Relaxed structures: I41/amd ZrSiO4(100) on F-43m ZnTe(110)

2 cells of ZrSiO4(100) on 3 of ZnTe(110), with [001] along [001]; the film is strained by +1.6% and −2.3% in the plane and +0.1% along its normal. The learned potential PET-MAD placed the film on the substrate, for up to three pairs of terminations. DFT then relaxed up to 6 Å on each side of the interface, with the rest of the substrate held and the rest of the film rigid, and the same atoms of each slab alone.

The strained slab of I41/amd ZrSiO4(100) alone (96 O, 24 Si and 24 Zr atoms), relaxed in r2SCAN+rVV10:
144
Lattice="0 6.0853 0 -12.909 0 0 0 0 32" pbc="T T F"
O -11.949 0.514 6.585
O -5.494 0.514 6.585
O -8.722 1.497 6.586
O -2.268 1.497 6.586
Si -8.722 0.286 7.638
Si -2.267 0.286 7.638
Si -11.949 1.725 7.638
Si -5.495 1.725 7.638
O -10.781 2.889 7.621
O -6.662 2.889 7.62
O -4.327 2.889 7.621
O -0.208 2.889 7.62
O -9.89 5.208 7.621
O -7.554 5.208 7.621
O -3.435 5.208 7.621
O -1.1 5.208 7.621
Zr -8.722 3.216 7.797
Zr -2.267 3.216 7.797
Zr -11.949 4.881 7.796
Zr -5.495 4.881 7.796
O -11.95 0.752 8.987
O -5.495 0.752 8.987
O -8.721 1.26 8.987
O -2.266 1.26 8.987
O -8.721 3.698 9.827
O -2.267 3.698 9.827
O -11.95 4.4 9.826
O -5.495 4.4 9.826
Zr -11.949 0.276 11.043
Zr -5.494 0.276 11.043
Zr -8.722 1.737 11.044
Zr -2.267 1.737 11.044
O -10.748 2.219 11.045
O -6.696 2.222 11.048
O -4.293 2.219 11.045
O -0.241 2.222 11.048
Si -11.948 3.312 11.044
Si -5.494 3.312 11.044
Si -8.722 4.786 11.044
Si -2.268 4.786 11.044
O -9.922 5.879 11.044
O -7.52 5.877 11.048
O -3.468 5.879 11.044
O -1.066 5.877 11.048
O -8.726 3.727 12.265
O -2.272 3.727 12.265
O -11.943 4.372 12.264
O -5.488 4.372 12.264
O -11.949 0.683 13.126
O -5.495 0.683 13.126
O -8.723 1.331 13.126
O -2.268 1.331 13.126
Si -8.723 0.263 14.347
Si -2.269 0.263 14.347
Si -11.947 1.75 14.348
Si -5.493 1.75 14.348
O -10.751 2.849 14.349
O -6.688 2.848 14.347
O -4.296 2.849 14.349
O -0.233 2.848 14.347
Zr -8.72 3.298 14.348
Zr -2.266 3.298 14.348
Zr -11.951 4.799 14.348
Zr -5.496 4.799 14.348
O -7.528 5.253 14.345
O -1.073 5.253 14.345
O -9.919 5.248 14.351
O -3.465 5.248 14.351
O -11.954 0.684 15.57
O -5.499 0.684 15.57
O -8.715 1.33 15.569
O -2.261 1.33 15.569
O -8.722 3.726 16.431
O -2.267 3.726 16.431
O -11.95 4.373 16.431
O -5.495 4.373 16.431
O -10.755 2.21 17.65
O -4.301 2.21 17.65
Zr -11.948 0.255 17.653
Zr -5.493 0.255 17.653
Zr -8.723 1.756 17.653
Zr -2.269 1.756 17.653
O -6.692 2.206 17.656
O -0.238 2.206 17.656
Si -11.951 3.306 17.652
Si -5.496 3.306 17.652
Si -8.72 4.793 17.652
Si -2.265 4.793 17.652
O -9.915 5.89 17.652
O -7.524 5.892 17.654
O -3.461 5.89 17.652
O -1.069 5.892 17.654
O -8.726 3.727 18.875
O -2.272 3.727 18.875
O -11.943 4.372 18.874
O -5.488 4.372 18.874
O -11.949 0.683 19.736
O -5.495 0.683 19.736
O -8.723 1.331 19.736
O -2.268 1.331 19.736
Si -8.722 0.27 20.956
Si -2.267 0.27 20.956
Si -11.95 1.743 20.956
Si -5.495 1.743 20.956
O -10.75 2.836 20.954
O -6.694 2.836 20.952
O -4.295 2.836 20.954
O -0.24 2.836 20.952
Zr -8.722 3.319 20.96
Zr -2.267 3.319 20.96
Zr -11.949 4.779 20.959
Zr -5.495 4.779 20.959
O -9.922 5.263 20.956
O -7.523 5.262 20.951
O -3.467 5.263 20.956
O -1.069 5.262 20.951
O -11.952 0.656 22.173
O -5.497 0.656 22.173
O -8.722 1.357 22.172
O -2.267 1.357 22.172
O -8.72 3.792 23.014
O -2.265 3.792 23.014
O -11.952 4.306 23.015
O -5.498 4.306 23.015
Zr -11.95 0.166 24.2
Zr -5.495 0.166 24.2
Zr -8.722 1.84 24.201
Zr -2.268 1.84 24.201
O -10.78 2.166 24.379
O -6.665 2.167 24.385
O -4.326 2.166 24.379
O -0.211 2.167 24.385
Si -11.95 3.328 24.365
Si -5.495 3.328 24.365
Si -8.723 4.766 24.367
Si -2.268 4.766 24.367
O -9.892 5.93 24.384
O -7.553 5.93 24.386
O -3.437 5.93 24.384
O -1.099 5.93 24.386
O -8.724 3.56 25.419
O -2.27 3.56 25.419
O -11.949 4.534 25.419
O -5.494 4.534 25.419
